Relaxed structures: amorphous Hf87Y13 oxynitride with 24% N

A learned potential made each cell by melting and quenching, and DFT then relaxed it at 0 K.

A cell of the glass, with its volume free (Hf31N15O47Y5), relaxed in r2SCAN+rVV10:
98
Lattice="10.7651 0 0 0 10.7651 0 0 0 10.7651" pbc="T T T"
O 8.841 5.237 0.299
O 0.616 8.278 0.373
N 6.862 0.015 0.529
O 9.921 2.634 0.454
Hf 2.367 9.534 0.539
Hf 4.554 3.737 0.736
O 2.997 0.786 0.957
Hf 7.471 6.397 1.107
Hf 8.163 1.695 1.18
Y 0.644 1.285 1.327
Hf 1.409 6.236 1.295
N 8.206 8.333 1.385
N 9.441 0.076 1.532
O 3.367 5.365 1.48
O 4.561 9.717 1.556
O 5.927 4.959 1.722
O 5.677 7.505 1.67
O 6.083 2.408 1.857
O 2.654 7.741 2.028
O 0.978 4.457 2.227
Hf 10.121 8.776 2.217
Hf 4.562 0.91 2.303
O 1.219 9.913 2.256
O 10.53 6.766 2.42
Hf 6.553 9.207 2.43
O 3.692 2.85 2.506
O 8.489 2.958 2.804
Hf 4.444 6.328 2.87
O 7.933 5.718 3.071
Hf 6.706 3.794 3.329
Y 9.898 4.722 3.332
O 6.103 0.092 3.533
O 0.726 1.994 3.466
Hf 2.112 3.464 3.591
Hf 2.469 9.079 3.67
O 3.34 0.262 3.754
O 4.128 7.982 4.09
O 6.666 8.09 4.125
O 9.798 9.178 4.086
O 3.081 5.241 4.333
N 5.607 5.322 4.395
Y 9.942 0.587 4.733
O 1.433 7.612 4.654
O 5.724 2.649 4.804
Hf 7.354 6.424 5.009
O 1.259 10.052 5.04
O 8.304 4.526 5.348
N 0.479 4.664 5.308
O 8.045 1.429 5.41
N 2.849 2.731 5.459
Hf 6.161 0.649 5.565
Hf 2.549 0.709 5.677
Hf 4.498 4.086 5.68
Hf 5.142 8.418 5.779
Hf 2.083 6.222 5.936
Hf 10.724 8.488 5.945
N 8.995 7.22 6.053
O 6.825 9.647 6.134
N 4.242 10.237 6.187
N 0.452 1.391 6.41
Hf 1.143 3.184 6.706
Hf 9.798 5.419 6.716
O 3.478 7.672 6.816
N 9.547 9.929 6.785
Y 7.753 2.979 6.931
N 6.362 7.1 6.942
O 5.807 4.097 7.198
O 3.096 4.887 7.159
N 0.589 6.557 7.309
Hf 8.039 8.674 7.408
O 6.34 1.388 7.483
O 2.505 0.592 7.763
O 10.047 3.605 7.849
N 1.123 9.052 7.815
Hf 3.128 9.387 7.972
Hf 0.153 0.141 8.103
O 8.105 5.007 8.281
Hf 6.216 5.685 8.412
O 1.919 2.937 8.536
O 6.99 9.574 9.026
Hf 2.644 4.692 9.241
Hf 0.454 7.597 9.163
O 9.288 8.185 9.154
O 9.319 0.437 9.345
O 4.437 10.568 9.329
Hf 6.241 0.897 9.432
Hf 2.928 1.437 9.657
O 4.612 4.963 9.713
Hf 9.233 3.819 9.795
O 3.23 8.332 9.81
O 7.622 2.582 9.942
O 6.593 6.832 10.044
N 1.339 0.098 10.06
N 1.169 5.807 10.057
O 4.881 2.168 10.177
Y 5.37 8.67 10.386
Hf 8.581 9.757 10.496
O 2.692 3.29 10.741

A cell of the glass, with its volume free (Hf32N15O49Y5), relaxed in r2SCAN+rVV10:
101
Lattice="11.0886 0 0 0 11.0886 0 0 0 11.0886" pbc="T T T"
Hf 2.061 2.886 0.132
O 11.086 0.221 0.195
O 8.08 0.71 0.392
Hf 7.287 6.19 0.42
O 0.59 6.961 0.403
O 6.194 4.389 0.515
O 2.054 9.446 0.569
Y 7.887 9.641 0.646
O 5.67 9.375 0.696
Hf 9.827 1.759 0.873
N 0.178 3.283 0.886
Hf 3.922 10.456 0.945
N 2.854 1.18 1.216
Y 6.51 2.19 1.313
O 3.21 6.86 1.286
O 8.416 7.606 1.374
O 2.518 4.192 1.747
Hf 4.446 4.992 1.714
Hf 1.225 0.012 1.901
N 9.913 5.183 2.017
O 8.412 2.7 2.088
O 6.052 6.386 2.069
O 5.418 0.369 2.304
Hf 1.912 8.078 2.253
O 0.091 9.23 2.36
O 4.823 3.071 2.455
O 10.458 0.732 2.555
Hf 0.704 4.496 2.717
Hf 9.718 7.038 2.739
N 3.055 9.847 2.719
O 8.037 10.17 2.92
O 0.685 6.562 3.234
Hf 3.821 1.414 3.319
O 4.437 5.418 3.745
N 1.84 0.817 3.837
Y 8.778 3.903 3.793
Hf 9.904 10.337 3.77
O 10.8 3.196 3.922
Hf 6.152 10.184 3.856
Hf 6.267 6.427 4.055
N 8.324 6.178 4.223
O 2.422 7.986 4.263
O 9.696 8.418 4.306
O 5.872 8.27 4.602
N 1.778 4.555 4.704
Hf 2.637 9.989 4.761
N 4.515 11.056 4.848
Hf 1.263 2.416 4.98
O 3.398 2.567 5.002
O 7.156 2.866 5.043
O 9.773 0.618 5.227
Hf 1.47 6.481 5.257
O 0.644 9.951 5.343
O 7.091 10.908 5.439
Hf 3.757 4.512 5.471
O 5.778 5.429 5.868
Hf 9.228 7.302 5.882
Hf 8.212 1.438 6.241
O 10.879 6.412 6.279
O 3.095 6.203 6.407
O 3.343 9.044 6.567
Hf 6.41 3.601 6.83
Hf 5.381 11.024 6.79
N 0.862 1.832 6.879
Y 4.92 7.409 6.905
O 9.462 9.199 6.923
Hf 10.847 10.858 6.916
N 8.7 3.468 7.117
N 6.522 1.506 7.527
N 4.3 3.576 7.476
N 8.095 6.922 7.539
O 3.525 0.375 7.673
N 6.013 9.243 7.69
N 9.312 0.812 7.939
Hf 2.754 2.148 8.046
Hf 10.492 2.622 8.354
Hf 8.655 5.139 8.382
Hf 8.122 8.807 8.358
Hf 2.732 9.455 8.409
O 0.923 10.313 8.464
O 6.698 4.585 8.622
O 10.556 4.612 8.896
O 4.082 7.656 9.014
O 1.607 7.95 9.2
Hf 7.73 1.154 9.401
O 1.156 2.325 9.411
Hf 5.12 3.803 9.645
Hf 5.477 8.97 9.749
O 7.14 10.297 9.663
O 3.594 2.532 9.869
O 9.265 2.445 10.03
O 9.249 8.881 10.01
O 3.869 10.193 9.952
O 6.807 7.495 10.133
O 6.205 2.186 10.234
O 1.624 4.869 10.301
O 8.782 5.458 10.434
Hf 2.539 6.596 10.436
Y 0.218 9.225 10.397
O 4.14 5.259 10.621
Hf 10.747 5.111 10.987

A cell of the glass, with its volume free (Hf33N16O48Y4), relaxed in r2SCAN+rVV10:
101
Lattice="10.7781 0 0 0 10.7781 0 0 0 10.7781" pbc="T T T"
O 0.095 2.357 0.014
Hf 9.806 6.309 0.084
Hf 5.298 7.245 0.222
N 3.124 2.77 0.391
N 0.961 5.195 0.39
N 3.217 7.677 0.363
Y 7.547 2.029 0.478
O 6.677 8.977 0.6
O 4.05 0.149 0.784
O 9.116 4.75 1.253
O 0.141 7.724 1.294
Hf 4.707 3.909 1.486
O 1.339 10.463 1.464
O 8.457 7.17 1.559
Hf 3.129 9.282 1.571
Hf 10.717 3.558 1.75
O 9.462 9.88 1.744
O 5.611 5.889 1.783
Hf 2.801 1.407 1.888
O 9.231 2.169 2.111
O 6.809 3.634 2.123
O 6.802 0.809 2.243
Hf 1.537 6.346 2.185
O 4.976 8.541 2.261
Hf 7.532 5.579 2.428
O 3.226 5.136 2.488
Hf 6.66 9.667 2.514
Hf 10.52 0.608 2.73
N 1.162 2.188 2.906
O 2.626 7.875 3.022
Hf 9.695 8.193 2.984
N 4.127 2.523 3.05
N 0.721 4.806 3.267
O 3.172 10.577 3.457
Y 4.509 6.769 3.694
Y 7.497 2.259 3.818
O 8.055 8.991 3.836
Hf 2.528 3.724 3.917
O 8.965 6.046 3.949
O 6.614 6.673 4.026
O 0.431 7.295 3.976
O 0.058 9.854 4.069
O 9.236 1.021 4.39
O 5.814 10.06 4.455
Hf 4.343 0.718 4.821
O 6.657 4.128 4.782
Y 2.044 9 4.848
O 3.932 4.993 5.013
Hf 10.693 5.579 5.068
O 6.13 1.707 5.643
Hf 7.59 5.736 5.579
O 3.659 7.601 5.649
O 3.443 2.492 5.652
O 1.565 4.415 5.702
O 9.288 4.23 5.796
Hf 7.185 9.122 5.765
Hf 10.143 0.07 5.89
Hf 5.167 3.622 6.142
O 3.496 10.286 6.188
N 1.025 1.088 6.33
O 0.899 6.696 6.549
O 9.077 9.176 6.479
O 6.664 7.401 6.554
Hf 2.88 5.977 6.661
O 0.871 9.299 6.711
O 9.121 6.579 6.836
Hf 1.66 2.797 6.998
O 8.92 1.088 7.243
N 6.457 10.094 7.412
N 7.034 4.82 7.49
O 4.446 5.02 7.483
Hf 10.423 7.971 7.639
Hf 6.836 1.33 7.711
Hf 4.564 8.869 7.699
Hf 9.06 4.049 7.837
Hf 2.044 10.714 7.886
N 5.24 2.562 8.051
O 3.121 7.405 8.159
N 0.058 3.154 8.261
O 2.108 4.866 8.464
Hf 7.509 6.734 8.494
N 2.496 1.871 8.641
N 3.781 10.232 8.883
Hf 10.042 1.367 9.042
O 8.182 2.626 9.085
Hf 5.573 4.388 9.081
N 5.873 7.975 9.091
N 0.373 10.391 9.104
O 9.235 5.502 9.163
N 8.847 8.233 9.416
O 0.514 7.485 9.499
Hf 7.143 9.598 9.564
O 6.343 0.721 9.701
Hf 4.25 1.351 9.744
Hf 2.322 6.486 9.774
Hf 1.612 3.425 9.88
O 6.774 5.789 10.159
O 8.812 0.147 10.252
O 4.194 5.392 10.31
Hf 10.273 9.39 10.599
O 5.649 3.032 10.668

A cell of the glass, with its volume free (Hf32N15O49Y5), relaxed in r2SCAN+rVV10:
101
Lattice="10.715 0 0 0 10.715 0 0 0 10.715" pbc="T T T"
O 8.141 0.807 0.239
Y 5.833 6.134 0.153
Hf 2.693 7.62 0.546
Hf 6.874 2.384 0.615
Hf 0.535 3.26 0.64
Y 9.152 5.844 0.687
Hf 3.664 2.946 0.83
N 0.941 9.182 0.915
N 3.814 9.496 1.138
Hf 8.052 9.683 1.103
O 3.831 5.879 1.22
Hf 2.095 0.045 1.542
O 9.1 7.924 1.613
O 2.067 3.977 1.848
O 10.278 4.488 1.931
O 6.097 0.438 2.023
O 5.459 3.32 1.957
O 0.407 1.692 2.107
O 5.874 7.229 2.159
O 7.662 5.57 2.262
O 1.529 6.927 2.261
O 8.09 2.567 2.352
N 3.242 1.593 2.535
O 9.52 10.256 2.538
Hf 0.132 8.523 2.697
Hf 5.175 9.143 2.748
O 7.222 9.185 2.905
Hf 4.392 6.109 3.101
Hf 0.994 5.157 3.172
Hf 9.439 1.343 3.347
Hf 5.096 1.476 3.436
Hf 7.86 7.297 3.36
O 1.436 10.213 3.426
O 10.027 6.742 3.532
Hf 7.428 4.069 3.604
N 3.683 7.851 3.638
Hf 1.898 1.62 4.226
O 0.956 3.358 4.253
O 3.177 5.019 4.409
O 5.769 5.218 4.364
N 4.754 10.37 4.531
N 6.163 2.798 4.656
O 6.367 7.699 4.75
Hf 2.797 9.284 4.724
O 8.867 3.222 4.772
O 8.046 0.657 4.891
O 10.634 1.22 4.996
O 8.201 5.852 4.978
O 8.974 8.587 5.044
O 3.639 2.211 5.132
O 0.943 8.22 5.103
O 0.631 5.48 5.275
Hf 4.583 3.9 5.598
Hf 9.913 6.868 5.691
Y 7.049 9.544 5.693
O 2.165 0.248 5.864
Y 2.532 6.592 5.898
Hf 10.56 3.541 5.985
Hf 7.494 2.18 6.107
Hf 6.525 6.162 6.191
Y 10.535 10.041 6.262
N 3.442 8.704 6.568
Hf 4.116 0.134 6.731
O 4.548 6.065 6.696
O 5.837 1.368 6.929
O 1.24 2.83 7.116
O 9.653 5.077 7.106
N 6.736 4.17 7.19
O 9.17 2.482 7.428
N 6.771 7.75 7.41
O 3.966 3.697 7.528
O 8.425 10.243 7.558
O 1.811 5.683 7.698
N 10.243 7.903 7.699
Hf 4.705 8.024 7.998
O 0.358 0.11 8.279
O 3.504 1.246 8.325
N 5.193 9.941 8.351
Hf 5.336 2.588 8.587
Hf 8.285 4.163 8.604
Hf 0.092 6.063 8.663
Hf 8.22 8.29 8.718
Hf 1.591 1.86 8.76
Hf 3.28 5.03 8.953
Hf 9.077 0.837 9.082
O 7.404 2.298 9.162
O 8.57 6.319 9.23
O 2.581 9.327 9.431
N 4.067 6.908 9.608
Hf 0.632 9.006 9.556
O 4.907 4.21 9.945
O 10.151 4.451 9.886
O 10.569 1.885 9.966
N 2.177 3.587 9.956
O 9.355 9.617 9.983
Hf 4.168 10.569 9.983
N 1.038 7.003 10.119
N 5.097 1.69 10.453
O 7.094 8.345 10.498
O 7.497 4.342 10.608
O 2.465 1.163 10.656

A cell of the glass, with its volume free (Hf31N15O47Y5), relaxed in r2SCAN+rVV10:
98
Lattice="10.7764 0 0 0 10.7764 0 0 0 10.7764" pbc="T T T"
O 1.591 9.987 0.06
Hf 4.189 2.871 0.195
Hf 6.704 0.606 0.264
O 10.41 1.433 0.283
Hf 6.063 5.467 0.395
O 10.206 4.405 0.48
Hf 3.194 0.046 0.786
O 4.213 6.395 0.85
O 4.292 9.133 0.807
O 6.652 7.505 0.905
O 7.933 2.024 1.019
Hf 0.81 2.939 1.035
O 1.774 7.574 1.102
O 9.969 7.937 1.117
Hf 9.087 5.989 1.264
N 7.882 10.037 1.331
N 5.27 1.477 1.364
O 7.529 4.7 1.55
O 5.089 4.125 1.61
O 2.273 1.643 1.723
O 1.945 4.523 1.906
Hf 9.282 0.752 1.988
Hf 3.627 7.814 2.2
Hf 6.566 2.886 2.368
O 10.568 5.994 2.84
Hf 0.469 8.054 2.781
Hf 6.978 8.777 2.782
O 10.653 2.494 2.872
O 2.936 9.811 2.879
O 8.144 7.026 2.991
N 10.673 10.144 3.011
O 6.036 10.56 3.525
N 8.159 1.57 3.608
N 2.191 7.05 3.611
Y 1.527 1.024 3.734
Hf 1.611 5.066 3.691
N 5.026 7.924 3.78
N 5.654 2.914 4.326
O 8.09 4.401 4.266
O 8.06 9.381 4.449
Hf 4.375 9.935 4.379
Hf 9.084 6.134 4.53
O 3.581 1.026 4.557
Hf 9.397 2.775 4.705
O 3.606 4.998 4.737
O 10.363 7.82 4.736
Hf 9.927 10.096 4.936
O 1.89 3.184 4.972
Y 6.022 5.293 4.971
Hf 6.68 1.264 5.062
O 10.618 4.655 5.059
O 10.563 1.201 5.278
Hf 3.361 7.106 5.381
Hf 3.909 2.736 5.508
N 7.663 6.766 5.882
O 3.359 9.038 5.89
O 0.915 9.601 5.879
O 5.933 10.276 6.136
O 8.124 2.187 6.287
O 1.624 6.475 6.37
Hf 7.354 8.725 6.381
Hf 1.249 4.445 6.584
O 4.776 6.457 6.607
O 5.505 2.061 6.83
Hf 0.033 7.823 6.811
O 9.266 9.293 6.792
O 6.394 4.644 7.049
O 3.13 1.115 7.089
O 3.129 3.745 7.297
Hf 2.172 10.08 7.385
O 9.86 6.186 7.531
Hf 7.661 6.156 7.999
Hf 6.926 2.955 8.076
N 0.431 3.499 8.101
Y 5.114 0.267 8.189
Hf 4.497 5.13 8.179
N 7.253 8.174 8.307
O 1.031 8.603 8.327
O 0.953 0.664 8.388
O 3.74 9.416 8.422
Hf 2.205 2.239 8.608
O 8.402 4.142 8.636
Y 9.725 0.814 9.074
O 7.402 1.22 9.063
N 3.269 6.314 9.123
O 5.953 6.168 9.249
Hf 10.155 4.926 9.26
N 5.48 3.665 9.587
Y 4.754 8.035 9.698
O 9.604 9.539 9.745
N 3.63 1.188 9.846
O 0.649 6.399 9.883
O 6.171 9.823 9.874
N 8.582 6.411 10.064
N 2.251 3.607 10.312
Hf 0.507 8.454 10.326
Hf 7.929 8.483 10.268
Hf 2.341 5.709 10.757

A cell of the glass, with its volume free (Hf32N15O49Y5), relaxed in r2SCAN+rVV10:
101
Lattice="10.8375 0 0 0 10.8375 0 0 0 10.8375" pbc="T T T"
O 4.084 6.629 0.022
O 10.69 7.454 0.046
O 2.647 8.953 0.027
Hf 8.991 6.327 0.125
Hf 5.859 7.475 0.065
O 8.07 8.145 0.112
Hf 6.592 10.549 0.073
O 2.992 0.736 0.501
Hf 9.893 9.307 0.519
Hf 6.429 3.18 0.565
O 1.982 5.577 0.798
O 10.583 4.051 0.96
N 5.855 1.313 1.125
O 8.319 2.625 1.134
N 4.423 3.843 1.179
O 8.219 10.321 1.238
Hf 2.584 7.43 1.419
N 5.597 9.14 1.376
O 0.251 10.797 1.402
Hf 3.856 1.84 1.963
O 6.235 6.667 1.987
N 8.849 6.108 2.084
Hf 1.339 4.493 2.332
Hf 8.965 4.047 2.453
O 10.037 8.563 2.499
O 1.966 2.589 2.639
O 6.79 3.989 2.575
Y 7.649 8.325 2.584
Y 7.858 1.045 2.69
Hf 5.095 5.295 2.826
O 2.295 9.085 2.759
O 1.144 6.702 2.854
N 3.845 7.066 2.999
Hf 4.547 9.176 3.129
Hf 0.551 9.939 3.295
O 4.028 0.265 3.367
O 10.602 4.598 3.492
Hf 10.049 6.66 3.644
O 8.908 2.543 3.941
O 6.368 9.501 3.972
O 4.165 2.662 4.078
O 2.419 4.76 4.111
O 9.183 10.62 4.173
O 1.018 0.698 4.425
O 6.575 1.237 4.372
Hf 2.393 7.161 4.5
O 8.439 5.129 4.609
Hf 2.122 2.763 4.805
Y 6.895 3.357 4.847
N 5.631 5.273 4.837
N 8.606 7.83 4.782
O 0.751 8.616 4.94
Hf 4.774 0.99 5.175
O 3.638 8.846 5.247
Hf 9.973 1.266 5.347
O 0.2 2.996 5.561
O 0.166 6.056 5.553
Hf 7.148 6.514 5.748
Hf 7.515 9.995 5.701
O 2.959 1.247 6.212
Hf 9.584 4.447 6.202
O 6.357 8.336 6.244
N 3.234 6.415 6.292
O 5.277 2.667 6.505
Hf 9.836 7.783 6.486
Y 1.917 10.091 6.527
O 5.869 0.052 6.627
Hf 4.546 4.787 6.562
N 8.363 0.975 6.661
O 2.614 3.763 6.672
O 0.075 0.282 6.896
N 7.843 3.598 6.944
Hf 4.516 7.935 6.969
Hf 1.518 5.596 7.172
N 8.695 6.213 7.185
O 8.804 9.279 7.29
O 0.768 7.611 7.417
N 5.808 6.088 7.533
Hf 6.732 1.738 7.817
O 0.071 4.304 7.803
N 3.207 8.991 8.097
Hf 3.225 2.268 8.192
Hf 9.475 0.135 8.321
Hf 7.396 4.987 8.468
O 4.229 4.024 8.657
O 2.209 0.513 8.764
O 4.78 1.117 8.894
O 2.01 5.854 9.062
O 7.634 0.438 9.272
O 6.764 3.168 9.392
Y 1.382 8.005 9.365
O 10.308 1.787 9.529
O 9.181 4.865 9.626
O 5.586 9.169 9.635
Hf 3.781 10.186 9.618
Hf 0.005 3.664 9.75
N 10.786 9.978 9.662
N 1.995 2.99 9.891
Hf 3.307 4.67 10.317
O 6.96 5.793 10.395
Hf 1.104 0.815 10.475
